Relaxed surfaces of K3BaHf2W2O12 (P-4m2)

Miller indices refer to the conventional cell with roughly a = 5.7 Å, c = 8.1 Å. A slab's termination, or an adsorbate's site, needn't be the most stable one. Unless it was free, the lattice is the bulk crystal's, which may come from another functional.

A (001) slab (2 Ba, 4 Hf, 6 K, 24 O and 4 W atoms), relaxed in r2SCAN+rVV10 with the first 20 atoms held:
40
Lattice="5.693 0 0 0 5.693 0 0 0 30.007" pbc="T T F"
O 2.847 0 11.946
Ba 0 0 12.01
K 2.847 2.847 12.01
O 0 2.847 12.074
Hf 2.847 0 14.05
O 1.363 1.464 14.013
O 4.33 1.464 14.013
W 0 2.847 14.047
O 1.363 4.229 14.013
O 4.33 4.229 14.013
K 0 0 16.039
O 0 2.847 15.957
K 2.847 2.847 16.039
O 2.847 0 16.121
W 2.847 0 18.031
Hf 0 2.847 18.028
O 1.464 1.363 18.065
O 4.229 1.363 18.065
O 1.464 4.33 18.065
O 4.229 4.33 18.065
K 0 0 7.789
K 2.847 2.847 7.813
O 0 2.847 7.882
O 2.847 0 8.053
W 2.847 0 9.845
Hf 0 2.847 9.769
O 1.474 1.349 10.004
O 4.219 1.349 10.004
O 1.474 4.344 10.004
O 4.219 4.344 10.004
Ba 0 0 20.077
O 2.847 0 20.093
O 0 2.847 20.148
K 2.847 2.847 20.078
W 0 2.847 22.001
Hf 2.847 0 22.054
O 1.36 1.469 22.159
O 4.333 1.469 22.159
O 1.36 4.224 22.159
O 4.333 4.224 22.159

A (001) slab (2 Ba, 4 Hf, 6 K, 24 O and 4 W atoms), relaxed in r2SCAN+rVV10 with the first 20 atoms held:
40
Lattice="5.693 0 0 0 5.693 0 0 0 29.9762" pbc="T T F"
W 2.847 0 11.918
Hf 0 2.847 11.915
O 1.464 1.363 11.952
O 4.229 1.363 11.952
O 1.464 4.33 11.952
O 4.229 4.33 11.952
O 2.847 0 13.891
Ba 0 0 13.955
O 0 2.847 14.019
K 2.847 2.847 13.955
Hf 2.847 0 15.994
O 1.363 1.464 15.957
O 4.33 1.464 15.957
W 0 2.847 15.992
O 1.363 4.229 15.957
O 4.33 4.229 15.957
O 0 2.847 17.902
K 0 0 17.983
K 2.847 2.847 17.983
O 2.847 0 18.065
O 1.356 1.491 7.805
O 4.337 1.491 7.805
O 1.356 4.202 7.805
O 4.337 4.202 7.805
Hf 2.847 0 7.967
W 0 2.847 8.014
O 0 2.847 9.825
K 0 0 9.88
O 2.847 0 9.903
K 2.847 2.847 9.904
W 2.847 0 20.019
O 1.46 1.349 20.011
O 4.233 1.349 20.011
O 1.46 4.344 20.011
O 4.233 4.344 20.011
Hf 0 2.847 20.058
O 2.847 0 21.899
Ba 0 0 22
O 0 2.847 22.032
K 2.847 2.847 22.008

A (210) slab (5 Ba, 10 Hf, 15 K, 60 O and 10 W atoms), relaxed in r2SCAN+rVV10 with the first 36 atoms held:
100
Lattice="8.0572 0 0 0 12.73 0 0 0 28.4846" pbc="T T F"
Hf 1.989 0 12.346
O 4.093 0 12.346
W 6.066 0 12.346
O 7.975 0 12.346
K 0 6.365 12.346
K 4.029 6.365 12.346
O 6.031 1.846 12.947
O 2.026 8.31 12.918
O 2.026 1.982 12.992
O 6.031 8.265 13.055
O 0.082 3.819 13.619
W 1.992 3.819 13.619
O 3.964 3.819 13.619
Hf 6.068 3.819 13.619
K 0 10.184 13.619
Ba 4.029 10.184 13.619
O 2.026 5.656 14.245
O 6.031 12.103 14.183
O 6.031 5.792 14.291
O 2.026 12.058 14.319
K 0 1.273 14.892
K 4.029 1.273 14.892
Hf 1.989 7.638 14.892
O 4.093 7.638 14.892
W 6.066 7.638 14.892
O 7.975 7.638 14.892
O 2.026 3.218 15.464
O 6.031 9.484 15.493
O 2.026 9.62 15.538
O 6.031 3.173 15.601
K 0 5.092 16.165
Ba 4.029 5.092 16.165
O 0.082 11.457 16.165
W 1.992 11.457 16.165
O 3.964 11.457 16.165
Hf 6.068 11.457 16.165
O 2.073 0.338 7.153
O 5.991 5.906 8.069
O 0.017 1.302 8.482
W 2.012 1.36 8.548
K 7.987 7.787 8.514
O 4.053 1.343 8.553
Ba 4.14 7.794 8.567
Hf 6.079 1.51 8.706
O 2.023 3.233 8.838
O 5.947 9.433 9.113
O 6.055 3.312 9.226
O 2.082 9.476 9.261
W 6.077 5.231 9.727
K 0.033 11.379 9.663
K 4.013 11.422 9.701
O 4.047 5.159 9.752
O 8.006 5.168 9.755
Hf 1.996 5.054 9.899
O 2.018 0.593 10.261
O 2.024 7.043 10.281
O 6.056 0.645 10.435
O 6.028 6.951 10.502
W 1.998 8.944 11.018
Hf 6.076 8.968 11.031
Ba 4.072 2.598 11.121
K 8.034 2.587 11.121
O 0.088 8.916 11.065
O 3.963 8.886 11.104
O 6.005 4.459 11.628
O 2.021 4.385 11.709
O 2.026 10.765 11.679
O 6.034 10.925 11.697
O 2.037 0.515 16.803
O 2.036 6.923 16.826
O 6.029 7.062 16.798
O 6.021 0.676 16.879
O 7.968 2.529 17.444
O 4.1 2.555 17.397
K 0.042 8.845 17.368
K 3.992 8.848 17.389
Hf 1.995 2.475 17.5
W 6.063 2.533 17.499
O 2.006 4.481 18.016
O 1.999 10.851 18.078
O 6.043 4.429 18.163
O 6.054 10.853 18.237
Hf 6.052 6.43 18.628
O 3.991 6.269 18.716
Ba 4.054 0.086 18.839
W 1.992 6.202 18.805
O 0.043 6.303 18.75
K 8.028 0.066 18.858
O 5.973 1.959 19.244
O 2.028 8.114 19.224
O 2.109 1.807 19.338
O 6.007 8.21 19.733
Hf 2.009 9.898 19.76
W 6.073 10.09 19.934
K 0.116 3.618 20.029
K 3.937 3.709 20.028
O 8.048 10.098 20.009
O 3.995 10.179 19.977
O 2.021 5.571 20.449
O 6.012 11.255 21.223

A (111) slab (3 Ba, 6 Hf, 9 K, 36 O and 6 W atoms), relaxed in r2SCAN+rVV10 with the first 24 atoms held:
60
Lattice="8.0512 0 0 4.0256 9.0069 0 0 0 26.6034" pbc="T T F"
O 2.013 0.848 11.472
O 6.038 0.962 11.53
K 4.026 5.408 11.501
K 8.051 5.408 11.501
O 6.025 7.253 12.343
Hf 2.013 2.729 12.413
O 4.097 2.702 12.384
W 6.038 2.727 12.412
O 7.979 2.69 12.408
O 10.077 7.189 12.471
K 4.026 0.005 13.302
Ba 8.051 0.005 13.302
O 6.038 4.436 13.265
O 10.064 4.582 13.338
O 6.052 1.829 14.132
O 3.954 6.328 14.195
Hf 6.038 6.288 14.191
O 8.123 6.315 14.219
W 10.064 6.291 14.192
O 1.999 1.765 14.261
K 4.026 3.609 15.102
K 8.051 3.609 15.102
O 10.064 8.055 15.074
O 6.038 8.17 15.131
O 2.077 3.566 7.343
K 3.958 7.619 7.835
O 4.121 4.462 8.685
O 8.082 4.482 8.758
W 10.052 4.494 8.814
O 6.061 0.233 8.856
O 5.993 8.994 8.944
Hf 6.084 4.663 9.031
O 10.151 6.301 9.315
Ba 4.018 1.66 9.401
K 8.067 1.769 9.633
O 6.024 6.391 9.744
O 2.055 3.514 10.412
Hf 10.054 8.148 10.447
O 6.05 3.547 10.599
O 4.095 8.086 10.63
O 7.967 8.136 10.603
W 6.042 8.184 10.568
W 2.017 0.837 16.039
O 3.958 0.947 15.968
O 8.142 0.883 15.986
O 10.088 5.473 16.005
Hf 6.065 0.871 16.169
O 5.983 5.507 16.191
O 2.007 2.633 16.855
Ba 8.047 7.276 16.977
O 6.049 2.715 17.276
K 4.057 7.371 17.297
Hf 2.005 4.358 17.574
O 2.127 0.043 17.665
W 6.026 4.521 17.791
O 8.07 4.612 17.827
O 9.875 8.811 17.76
O 3.986 4.455 17.931
K 4.093 1.58 18.773
O 6.035 5.408 19.285
